Relaxed structures: Pm-3m ZrIr3(111) on P6/mmm NbAu2(10-10)

1 cell of ZrIr3(111) on 2 of NbAu2(10-10), with [1-10] along [1-213]; the film is strained by −1.9% and −3.7% in the plane and +1.4% along its normal. The learned potential PET-MAD placed the film on the substrate, for up to three pairs of terminations. DFT then relaxed up to 6 Å on each side of the interface, with the rest of the substrate held and the rest of the film rigid, and the same atoms of each slab alone.

The interface (12 Au, 18 Ir, 6 Nb and 6 Zr atoms), relaxed in r2SCAN+rVV10:
42
Lattice="2.7335 4.6504 0 -2.7335 4.6504 0 0 0 38.4" pbc="T T F"
Au -1.356 4.651 7.145
Au 1.377 4.651 7.145
Au -1.362 2.325 8.508
Au -1.362 6.975 8.508
Nb -2.729 4.655 9.792
Nb 0.005 4.655 9.792
Au 1.366 2.326 11.182
Au 1.366 6.976 11.182
Au -1.367 4.65 12.472
Au 1.367 4.65 12.472
Nb 0.05 2.326 13.848
Nb -0.064 6.977 13.927
Au -1.38 4.642 15.135
Au 1.353 4.663 15.136
Au -1.364 6.976 16.669
Au 1.334 6.976 16.683
Nb -0.013 0.099 17.652
Nb -0.014 4.543 17.675
Ir -0.013 2.374 19.412
Zr -0.012 7.015 19.828
Ir -1.401 4.712 19.905
Ir 1.376 4.71 19.905
Ir -1.379 6.217 22.141
Ir 1.356 6.218 22.14
Zr -0.011 3.87 22.162
Ir -0.011 8.526 22.173
Ir -0.011 5.482 24.434
Zr -0.011 0.835 24.467
Ir -1.375 3.159 24.472
Ir 1.353 3.159 24.472
Ir -0.011 2.4 26.768
Ir -1.378 4.723 26.768
Ir 1.355 4.725 26.768
Zr -0.011 7.049 26.768
Zr -0.011 3.963 29.075
Ir -1.379 6.285 29.065
Ir 1.36 6.283 29.064
Ir -0.009 8.611 29.064
Zr -0.007 0.876 31.335
Ir -1.369 3.205 31.315
Ir 1.357 3.203 31.317
Ir -0.008 5.524 31.32

The strained slab of Pm-3m ZrIr3(111) alone (18 Ir and 6 Zr atoms), relaxed in r2SCAN+rVV10:
24
Lattice="2.7335 4.6504 0 -2.7335 4.6504 0 0 0 25.6" pbc="T T F"
Zr -0.012 6.996 6.944
Ir -0.012 2.341 7.107
Ir -1.352 4.649 7.098
Ir 1.329 4.649 7.097
Ir -1.36 6.241 9.318
Ir 1.337 6.241 9.318
Ir -0.011 8.546 9.314
Zr -0.011 3.906 9.361
Zr -0.012 0.825 11.635
Ir -1.383 3.148 11.635
Ir 1.36 3.148 11.635
Ir -0.012 5.475 11.636
Ir -0.012 2.391 13.944
Ir -1.379 4.714 13.944
Ir 1.355 4.715 13.945
Zr -0.012 7.04 13.944
Ir -1.38 6.276 16.241
Ir 1.359 6.274 16.24
Ir -0.01 8.602 16.24
Zr -0.012 3.954 16.251
Zr -0.008 0.867 18.512
Ir -1.37 3.195 18.491
Ir 1.356 3.194 18.493
Ir -0.009 5.514 18.496
